Relaxed structures: F-43m ZnS(110) on R-3m Bi2Te2Se(0001)

4 cells of ZnS(110) on 5 of Bi2Te2Se(0001), with [1-10] along [10-10]; the film is strained by +0.2% and −1.8% in the plane and +0.5% along its normal. The learned potential PET-MAD placed the film on the substrate, for up to three pairs of terminations. DFT then relaxed up to 6 Å on each side of the interface, with the rest of the substrate held and the rest of the film rigid, and the same atoms of each slab alone.

The strained slab of F-43m ZnS(110) alone (40 S and 40 Zn atoms), relaxed in r2SCAN+rVV10:
80
Lattice="0 7.4588 0 -10.7658 -3.7294 0 0 0 30.72" pbc="T T F"
S -6.891 0.572 6.646
S -1.507 0.573 6.647
S -6.891 4.302 6.647
S -1.508 4.302 6.648
Zn -7.972 -1.291 7.227
Zn -7.972 2.438 7.227
Zn -2.588 2.438 7.228
Zn -2.588 6.168 7.227
Zn -5.67 0.571 8.6
Zn -0.286 0.57 8.601
Zn -5.67 4.3 8.6
Zn -0.286 4.3 8.601
S -9.679 -1.294 8.716
S -4.297 -1.294 8.715
S -9.679 2.435 8.716
S -4.297 2.435 8.716
Zn -8.339 -1.298 10.622
S -6.966 0.566 10.574
S -1.584 0.567 10.574
Zn -8.339 2.431 10.622
Zn -2.957 2.431 10.622
S -6.966 4.296 10.573
S -1.584 4.296 10.574
Zn -2.957 6.161 10.622
S -9.679 -1.305 12.5
S -4.296 -1.305 12.5
Zn -5.662 0.56 12.5
Zn -0.28 0.56 12.5
S -9.679 2.425 12.5
S -4.296 2.424 12.5
Zn -5.662 4.289 12.5
Zn -0.28 4.289 12.5
Zn -8.354 -1.305 14.408
S -6.987 0.56 14.407
S -1.604 0.56 14.407
Zn -8.354 2.425 14.408
Zn -2.971 2.425 14.408
S -6.987 4.289 14.407
S -1.604 4.289 14.407
Zn -2.971 6.154 14.408
S -9.679 -1.305 16.315
S -4.296 -1.305 16.315
Zn -5.662 0.56 16.316
Zn -0.28 0.56 16.316
S -9.679 2.425 16.315
S -4.296 2.424 16.315
Zn -5.662 4.289 16.316
Zn -0.28 4.289 16.316
Zn -8.354 -1.305 18.223
S -6.987 0.56 18.223
S -1.604 0.56 18.223
Zn -8.354 2.425 18.223
Zn -2.971 2.425 18.223
S -6.987 4.289 18.223
S -1.604 4.289 18.223
Zn -2.971 6.154 18.223
Zn -5.652 0.566 20.1
Zn -0.269 0.566 20.1
Zn -5.652 4.296 20.1
Zn -0.269 4.296 20.1
S -9.661 -1.298 20.15
S -4.278 -1.298 20.15
S -9.661 2.431 20.15
S -4.278 2.431 20.15
S -6.992 0.571 22.008
S -1.609 0.571 22.008
S -6.992 4.3 22.008
S -1.609 4.3 22.008
Zn -8.365 -1.294 22.122
Zn -8.365 2.435 22.122
Zn -2.982 2.436 22.122
Zn -2.982 6.165 22.122
Zn -10.669 -3.157 23.493
Zn -10.669 0.573 23.493
Zn -5.286 0.573 23.493
Zn -5.286 4.302 23.493
S -9.586 -1.293 24.074
S -4.203 -1.293 24.074
S -9.586 2.437 24.074
S -4.203 2.437 24.074
